Relaxed structures: amorphous Zr65Ti22Ta13 oxide

A learned potential made each cell by melting and quenching, and DFT then relaxed it at 0 K.

A cell of the glass, with its volume free (O66Ta4Ti7Zr21), relaxed in r2SCAN+rVV10:
98
Lattice="10.6413 0 0 0 10.6413 0 0 0 10.6413" pbc="T T T"
O 1.647 9.448 0.019
Zr 2.061 0.848 0.116
Ti 8.852 0.91 0.344
O 7.044 1.337 0.403
O 4.533 4.902 0.503
O 3.508 7.706 0.588
Zr 10.118 8.458 0.567
O 2.345 2.77 0.731
Zr 5.249 0.316 0.93
O 0.174 1.326 1.146
Zr 0.188 3.519 1.105
O 0.967 7.138 1.159
O 8.836 2.81 1.253
Ta 7.019 3.238 1.387
Zr 5.104 6.779 1.634
O 3.318 0.008 1.681
O 5.14 2.436 1.66
Ti 3.501 3.877 1.704
O 1.795 4.719 1.867
Zr 2.352 8.801 2.031
O 8.684 0.006 2.061
O 6.95 4.999 2.054
O 0.395 9.489 2.101
O 9.011 7.815 2.201
O 9.933 5.038 2.261
Ti 0.842 6.05 2.69
O 6.641 7.511 2.712
O 4.15 5.469 2.878
O 4.233 8.355 2.929
O 5.97 10.51 2.852
Zr 8.311 6.097 3.242
Zr 7.764 9.208 3.17
Zr 10.482 0.342 3.311
O 7.118 2.542 3.266
O 3.571 3.092 3.473
O 1.79 7.567 3.591
Zr 5.232 1.88 3.82
O 9.822 2.185 3.982
O 1.647 10.598 4.037
O 10.225 6.441 4.248
Ti 4.908 9.391 4.251
O 1.762 5.242 4.393
O 9.18 9.825 4.514
O 4.144 0.384 4.646
Zr 3.731 4.779 4.747
Ti 8.34 2.617 4.842
O 7.986 4.481 4.84
O 7.906 7.07 4.978
O 6.559 9.203 4.998
Ta 1.037 6.877 5.346
O 5.284 3.095 5.411
O 7.369 1.152 5.472
O 5.263 5.989 5.596
O 0.871 8.782 5.743
O 3.816 8.782 5.693
Zr 2.379 10.458 5.894
O 1.209 1.429 6.285
Zr 7.304 5.771 6.306
Zr 8.055 10.041 6.314
O 3.128 3.695 6.413
O 2.687 6.251 6.478
O 9.055 2.66 6.768
O 0.066 6.717 6.995
Zr 4.501 7.352 6.963
O 3.87 1.027 7.118
O 9.868 0 7.243
Ti 4.717 2.775 7.183
Ti 0.033 8.837 7.493
Ta 0.057 1.885 7.647
O 6.102 4.252 7.578
O 8.752 8.39 7.585
O 6.631 9.716 7.741
O 0.835 3.757 7.824
O 8.509 5.05 7.893
O 6.354 6.944 7.871
O 1.77 9.449 7.867
Ta 2.483 4.721 7.956
O 6.128 1.79 8.125
Zr 7.747 3.062 8.381
O 4.084 8.763 8.459
Zr 4.982 10.615 8.457
O 3.884 6.219 8.59
O 3.854 3.664 8.767
Zr 10.061 5.963 8.918
O 1.126 1.323 9.08
O 1.563 5.958 9.149
O 0.25 8.001 9.22
O 9.147 1.85 9.275
Zr 7.344 8.325 9.276
Zr 5.542 5.285 9.393
Zr 2.411 7.925 9.472
O 4.028 0.872 10.001
O 6.954 3.894 10.137
O 10.293 4.392 10.148
O 8.799 7.077 10.107
O 8.827 9.817 10.212
O 5.993 9.637 10.289
O 6.157 6.898 10.446

A cell of the glass, with its volume free (O66Ta4Ti7Zr21), relaxed in r2SCAN+rVV10:
98
Lattice="10.7083 0 0 0 10.7083 0 0 0 10.7083" pbc="T T T"
Ti 2.236 0.996 0.141
O 0.717 8.61 0.448
O 2.544 3.113 0.608
O 8.469 7.334 0.597
Zr 2.579 7.829 0.605
Zr 6.408 8.385 0.689
O 2.036 5.867 0.808
O 7.759 10.062 0.846
O 5.297 2.62 0.919
O 0.534 1.214 0.966
Zr 9.216 5.132 1.131
Zr 9.601 8.986 1.269
O 8.2 3.454 1.36
O 3.109 0.572 1.619
O 5.49 9.788 1.919
O 0.142 4.32 1.972
O 5.694 6.942 2
Ti 6.606 3.027 2.055
Ta 2.139 4.291 2.133
O 2.905 8.477 2.461
O 9.56 10.589 2.599
O 7.883 8.464 2.731
Ta 0.38 1.21 2.826
O 3.745 5.017 2.771
O 10.571 7.894 2.833
O 9.011 5.753 3.02
Zr 7.401 10.472 3.029
O 6.774 1.603 3.116
O 1.675 2.632 3.117
O 6.154 4.305 3.248
Zr 4.015 10.331 3.166
Ta 5.402 5.969 3.539
O 1.412 10.486 3.544
O 9.764 2.264 3.747
Zr 1.384 8.502 3.963
Zr 10.217 4.343 4.105
O 1.477 5.124 4.052
Zr 8.875 7.524 4.184
O 5.868 9.928 4.371
O 3.801 1.105 4.742
O 6.936 6.426 4.719
O 4.157 6.8 4.801
O 8.258 4.025 4.872
O 3.236 9.362 4.938
O 8.403 0.191 5.019
O 10.414 8.661 5.273
O 9.833 6.063 5.441
O 4.241 4.158 5.58
O 1.861 7.368 5.644
Zr 8.605 2.194 5.677
Zr 2.678 5.365 5.698
O 8.036 8.615 5.812
O 10.595 3.217 5.957
O 0.878 0.296 6.084
O 6.594 1.617 6.057
Ta 2.714 0.209 6.152
Zr 4.762 2.409 6.338
Zr 7.931 5.429 6.323
Ti 3.836 8.017 6.328
Zr 6.463 10.15 6.258
Ti 9.404 9.941 6.409
O 2.658 2.03 6.947
Zr 0.274 7.233 6.984
O 4.646 0.356 7.16
O 9.504 1.122 7.238
O 1.285 5.382 7.225
O 5.295 8.616 7.214
O 8.124 3.611 7.333
O 3.711 6.509 7.301
O 2.784 9.379 7.438
Zr 0.596 2.128 7.527
O 6.409 5.507 7.618
O 10.473 9.105 7.736
O 7.881 10.081 7.741
O 9.119 6.58 7.757
O 5.298 2.994 8.207
Ti 7.039 3.674 8.827
Zr 5.045 6.25 8.91
O 1.302 7.455 8.865
O 1.064 0.548 9.046
O 0.703 3.425 9.019
Zr 4.228 10.019 8.977
Ti 0.708 9.46 9.338
O 3.346 5.002 9.365
Zr 1.308 5.285 9.358
Ti 8.49 6.586 9.475
Zr 7.906 0.16 9.595
O 3.7 1.251 9.63
O 7.543 2.092 9.559
O 6.775 7.347 9.56
O 8.148 4.89 9.848
O 6.045 10.006 9.765
O 5.736 4.691 10.023
O 9.671 9.848 10.017
Zr 4.256 3.246 10.065
O 4.365 7.887 10.214
O 2.595 9.74 10.231
O 10.292 5.949 10.268

A cell of the glass, with its volume free (O66Ta4Ti7Zr21), relaxed in r2SCAN+rVV10:
98
Lattice="10.5279 0 0 0 10.5279 0 0 0 10.5279" pbc="T T T"
Zr 6.119 1.199 0.064
O 9.077 4.603 0.176
O 5.756 9.664 0.218
O 0.912 10.425 0.505
O 7.666 2.357 0.619
O 0.62 5.688 0.752
Zr 1.77 1.662 0.937
O 10.223 2.292 0.926
O 2.414 3.699 0.889
O 8.13 7.471 1.031
Ta 4.421 3.855 1.237
O 5.333 7.464 1.236
O 8.82 10.251 1.183
O 4.531 1.893 1.473
Ti 1.014 8.871 1.789
Zr 7.03 8.907 1.813
Ti 8.475 1.397 2.04
Zr 10.321 4.144 1.972
O 6.673 0.568 2.072
O 5.998 4.181 2.144
O 2.713 0.464 2.273
O 2.591 8.143 2.261
O 3.553 5.192 2.636
O 9.072 5.62 2.706
O 10.5 7.703 2.653
O 8.633 3.164 2.926
Zr 4.27 7.195 2.859
Zr 4.729 0.571 3.135
O 1.216 2.566 3.097
O 5.387 9.092 3.239
O 0.467 10.175 3.226
Zr 7.331 4.863 3.449
O 6.207 6.565 3.536
O 0.867 5.171 3.594
O 8.029 8.802 3.771
Ti 1.756 0.86 3.914
O 8.598 0.865 3.872
O 5.993 1.739 4.222
O 3.441 2.186 4.225
Zr 2.519 4.094 4.238
Ta 10.115 6.544 4.187
O 3.21 10.173 4.478
O 4.468 4.439 4.9
Zr 9.589 9.787 4.859
O 8.319 6.234 4.963
Zr 6.647 7.942 5.035
Ti 7.81 2.021 5.133
O 7.064 3.871 5.242
O 4.436 7.441 5.208
O 10.512 8.085 5.199
O 0.776 0.555 5.517
Zr 4.917 2.609 5.753
O 9.257 3.022 5.792
O 5.72 9.694 5.891
O 2.551 5.517 5.958
O 10.393 5.548 5.992
O 1.501 3.201 6.111
Zr 3.746 9.293 6.119
O 8.844 0.581 6.388
Ti 4.465 5.814 6.357
O 8.005 8.673 6.507
O 6.643 1.719 6.592
O 3.653 1.103 6.672
Zr 8.492 4.857 6.669
O 6.504 6.318 6.666
O 2.223 8.085 6.745
Zr 0.014 1.867 6.866
Ta 1.236 4.825 7.223
O 4.849 4.028 7.261
Zr 7.047 10.454 7.485
O 10.148 3.872 7.943
Ti 7.543 7.542 8.032
O 4.284 6.382 8.073
O 8.831 6.205 8.237
O 0.549 9.689 8.223
O 6.065 8.764 8.272
Ti 3.64 0.777 8.447
O 7.505 3.87 8.354
O 3.443 9.465 8.41
O 1.034 6.431 8.534
Ta 1.722 8.29 8.517
O 5.398 0.85 8.69
O 2.29 4.225 8.68
O 10.269 1.518 8.852
Zr 5.694 4.774 8.898
O 7.89 0.75 9.214
O 8.603 8.576 9.152
O 6.541 6.573 9.446
Zr 8.916 2.955 9.589
O 2.677 1.571 9.679
Zr 4.966 7.91 9.797
Zr 9.767 10.146 9.814
O 2.886 7.592 10.01
O 5.352 3.176 10.109
Zr 2.257 5.551 10.174
Zr 9.397 6.683 10.33
O 4.326 5.359 10.509
O 0.298 8.208 10.451

A cell of the glass, with its volume free (O66Ta4Ti7Zr21), relaxed in r2SCAN+rVV10:
98
Lattice="10.5993 0 0 0 10.5993 0 0 0 10.5993" pbc="T T T"
O 6.162 0.829 0.046
O 10.05 5.455 0.022
O 6.292 8.853 0.091
O 3.634 4.433 0.203
O 1.099 8.493 0.152
O 10.074 0.208 0.374
O 2.672 0.465 0.525
O 3.717 8.227 0.634
Zr 7.821 10.345 0.65
O 0.858 3.162 1.023
O 6.623 3.703 1.145
O 5.207 6.134 1.427
O 3.42 2.451 1.619
Ta 0.289 4.937 1.628
O 1.707 6.213 1.587
Zr 9.876 1.859 1.726
Ti 1.851 8.099 1.698
O 8.098 8.651 1.745
O 4.995 10.226 1.81
O 9.149 3.683 2.033
Zr 4.789 4.008 1.952
Zr 6.095 7.849 1.965
O 8.18 0.638 2.524
Ta 3.733 0.749 2.606
O 0.356 8.439 2.659
O 2.696 9.546 2.866
O 5.203 2.077 3.018
O 9.814 5.863 3.032
O 7.436 6.572 2.974
O 3.37 4.598 3.294
Zr 7.823 4.613 3.271
Zr 9.222 7.821 3.307
O 0.86 4.199 3.464
O 10.149 1.427 3.687
O 5.358 8.459 3.72
O 2.172 1.665 3.799
O 5.861 4.528 3.768
O 3.241 7.154 4.227
Ti 2.352 3.475 4.334
Ti 3.485 8.882 4.446
O 7.95 9.005 4.398
O 4.211 0.304 4.454
Ta 8.464 0.398 4.515
O 7.643 2.361 4.609
Zr 4.346 5.536 4.929
Zr 5.6 1.93 4.964
O 8.86 4.449 5.098
Zr 0.148 5.275 5.101
O 10.091 9.951 5.125
Zr 0.878 0.933 5.226
O 10.151 7.221 5.238
O 6.712 0.154 5.346
O 3.942 3.311 5.444
Ti 6.343 8.576 5.398
O 2.205 5.138 5.5
O 6.028 6.609 5.605
O 0.775 3.034 5.673
O 2.084 9.788 5.667
O 4.598 8.932 6.074
O 9.157 1.335 6.246
O 6.292 3.581 6.366
Ta 8.178 3.138 6.525
Zr 0.333 8.599 6.597
O 2 7.51 6.819
O 2.094 1.424 6.932
O 4.869 1.423 6.886
O 7.151 8.247 7.037
O 4.223 5.41 7.054
Zr 3.686 10.45 7.077
O 0.441 5.162 7.315
O 8.194 4.92 7.502
Ti 2.265 5.883 7.473
Ti 1.072 2.918 7.571
Zr 4.465 3.282 7.624
Zr 6.359 5.968 7.62
O 9.812 3.003 7.882
O 0.092 10.274 8.016
O 7.506 2.122 8.145
O 10.15 7.686 8.146
O 2.521 3.776 8.334
O 5.389 9.837 8.469
Zr 9.311 1.133 8.705
Zr 9.506 5.984 8.745
Ti 6.819 8.683 8.797
O 2.908 9.902 8.837
O 5.799 4.284 8.855
O 5.24 7.139 8.888
O 7.7 6.849 9.086
O 2.341 6.311 9.197
O 8.131 10 9.189
O 0.958 1.821 9.27
O 4.358 2.098 9.396
Zr 1.155 10.214 9.832
Zr 6.594 2.673 10.016
Zr 3.997 6.429 10.289
Zr 4.502 10.09 10.328
Zr 2.625 2.658 10.377
O 8.503 1.943 10.537

A cell of the glass, with its volume free (O68Ta4Ti8Zr21), relaxed in r2SCAN+rVV10:
101
Lattice="10.6708 0 0 0 10.6708 0 0 0 10.6708" pbc="T T T"
O 2.875 2.547 0.01
O 5.401 4.412 0.005
O 0.067 3.993 0.11
Ti 9.428 2.521 0.207
Zr 8.841 7.495 0.169
O 4.283 0.537 0.778
O 7.501 6.068 0.847
Zr 2.247 0.597 0.894
O 8.779 0.912 1.023
O 5.135 7.73 1.03
Ta 7.172 4.293 1.246
Zr 0.983 5.597 1.334
O 6.186 2.399 1.393
O 6.865 10.194 1.442
O 0.596 10.086 1.557
O 8.765 3.376 1.744
O 2.978 6.319 1.657
O 2.953 9.249 1.654
Zr 4.989 9.569 1.857
O 9.733 5.874 2.221
O 8.873 8.408 2.183
O 1.335 4.114 2.625
O 0.956 7.379 2.76
Ti 2.746 7.752 2.83
Zr 8.326 10.44 2.797
O 1.871 1.255 2.866
O 3.93 3.08 2.902
O 6.293 4.308 2.959
Ta 5.682 2.244 3.295
Ti 0.742 10.359 3.259
O 4.846 0.561 3.425
O 9.971 0.802 3.522
Ta 9.59 7.15 3.544
O 7.485 1.566 3.555
O 4.695 8.727 3.722
Ta 2.263 3.006 3.793
O 2.174 9.462 4.171
O 8.366 4.229 4.394
O 10.349 8.976 4.373
Zr 9.225 2.513 4.537
O 7.72 9.491 4.502
O 7.978 6.82 4.602
O 2.791 6.979 4.575
O 5.334 6.268 4.658
O 0.581 2.837 4.901
Zr 6.599 4.765 5.056
O 10.55 6.339 5.144
Zr 6.173 8.149 5.095
O 3.06 1.686 5.204
O 5.619 2.889 5.165
Zr 3.813 10.476 5.234
O 2.691 4.199 5.385
Zr 1.273 8.024 5.568
O 8.589 1.106 5.897
O 5.68 10.097 5.935
Ti 3.88 6.228 6.016
Zr 8.846 9.728 6.318
O 9.503 3.43 6.495
O 4.73 7.66 6.623
O 2.571 9.368 6.56
Zr 3.89 2.931 6.713
Zr 0.806 4.053 6.658
O 4.909 4.786 6.82
O 7.467 8.028 6.788
O 10.142 8.237 6.812
O 7.463 5.159 6.95
Zr 9.051 6.478 6.865
O 2.178 6.565 6.953
O 4.069 0.815 7.279
O 10.319 0.233 7.358
Ti 9.139 1.942 7.547
Zr 6.085 0.642 7.724
O 7.319 2.434 7.672
O 10.634 5.539 7.833
O 2.402 3.585 7.924
O 7.769 10.182 8.027
O 0.237 2.719 8.305
Zr 3.261 9.333 8.432
O 5.05 2.838 8.531
Zr 6.519 4.333 8.554
Ti 6.663 8 8.587
O 5.29 9.365 8.577
O 1.148 8.718 8.734
O 8.466 6.956 8.844
Zr 1.345 6.737 8.914
O 5.835 6.398 9.038
Zr 0.194 10.531 9.234
O 9.03 1.287 9.387
O 3.29 7.488 9.395
O 2.315 0.049 9.555
Ti 1.429 3.272 9.713
O 6.303 0.861 9.766
O 7.845 3.644 10.057
O 2.171 5.181 10.126
O 7.194 8.695 10.205
O 9.493 9.456 10.187
Ti 7.847 10.573 10.325
Zr 4.898 2.257 10.53
O 0.552 1.576 10.614
O 0.104 6.882 10.571
Zr 4.348 6.314 10.667

A cell of the glass, with its volume free (O66Ta4Ti7Zr21), relaxed in r2SCAN+rVV10:
98
Lattice="10.6154 0 0 0 10.6154 0 0 0 10.6154" pbc="T T T"
O 3.052 1.33 0.136
O 5.404 8.901 0.143
O 0.843 2.886 0.407
Ti 9.854 7.087 0.38
O 0.758 5.798 0.546
Zr 4.79 5.363 0.57
O 6.677 4.181 0.884
O 4.001 3.487 1.001
Zr 9.539 2.383 1.141
O 10.295 0.236 1.15
O 2.704 9.149 1.325
Zr 6.694 7.965 1.5
Zr 5.729 2.221 1.649
O 8.552 6.614 1.728
Ti 0.865 9.482 1.68
Zr 2.288 2.297 1.823
O 3.518 6.268 1.86
O 7.789 1.613 2.005
O 0.288 7.661 2.072
O 5.844 0.15 2.199
Zr 1.623 6.1 2.406
O 5.974 6.145 2.387
O 9.379 4.027 2.509
O 8.04 9.047 2.697
O 1.906 0.339 2.817
O 4.051 1.663 2.783
O 1.844 4.12 2.779
Zr 7.601 4.785 2.818
O 5.078 8.398 2.75
O 0.206 2.09 2.877
Zr 3.96 10.151 2.938
Ti 7.453 0.132 3.228
O 6.291 3.285 3.396
Zr 9.469 7.561 3.64
O 0.281 9.353 3.579
Ta 4.576 6.716 3.728
O 0.166 5.921 3.949
O 2.723 7.326 4.036
Zr 0.257 3.817 4.133
O 4.289 4.897 4.145
Ta 0.338 0.581 4.187
O 9.036 0.592 4.202
O 8.008 6.208 4.202
O 3.986 9.639 4.845
O 6.7 0.043 4.891
O 1.313 2.041 5.098
O 9.217 3.268 5.082
Zr 5.193 3.487 5.205
O 5.652 7.071 5.193
O 8.81 8.426 5.343
O 4.025 1.827 5.609
Ti 2.519 8.14 5.78
O 6.86 4.221 6.024
O 1.262 4.471 5.95
O 10.56 10.498 5.954
Zr 7.455 6.98 6.143
O 0.849 7.538 6.168
Zr 8.344 10.35 6.212
Zr 4.608 0.065 6.648
O 9.109 5.721 6.553
O 2.433 9.891 6.609
O 3.893 4.187 6.693
Zr 2.426 2.688 6.762
Ta 8.56 3.536 6.808
Ti 0.33 5.831 6.768
O 3.423 7.105 6.859
O 7.081 8.882 7.032
O 8.562 1.641 7.109
O 6.199 1.033 7.332
Ta 0.93 10.391 7.715
O 1.036 1.573 7.881
O 10.117 3.948 7.87
O 3.703 1.503 8.072
O 6.948 6.512 8.088
Zr 3.374 5.496 8.186
O 9.749 9.818 8.188
O 1.292 5.902 8.345
O 4.663 9.284 8.306
O 7.377 3.488 8.488
O 2.387 3.673 8.843
Ti 7.105 1.546 8.867
Zr 6.485 8.396 8.97
O 1.888 9.687 9.176
O 7.288 10.31 9.208
O 4.779 4.468 9.334
O 9.374 6.188 9.498
Ti 3.858 2.479 9.628
Zr 0.397 4.386 9.659
Zr 7.599 5.077 9.693
O 3.67 6.814 9.81
O 8.745 1.497 9.99
Zr 3.498 8.81 9.995
O 5.716 1.897 10.112
Zr 9.166 10.106 10.093
O 9.165 3.976 10.516
O 6.359 6.586 10.499
O 8.121 8.401 10.537
O 0.077 8.693 10.609
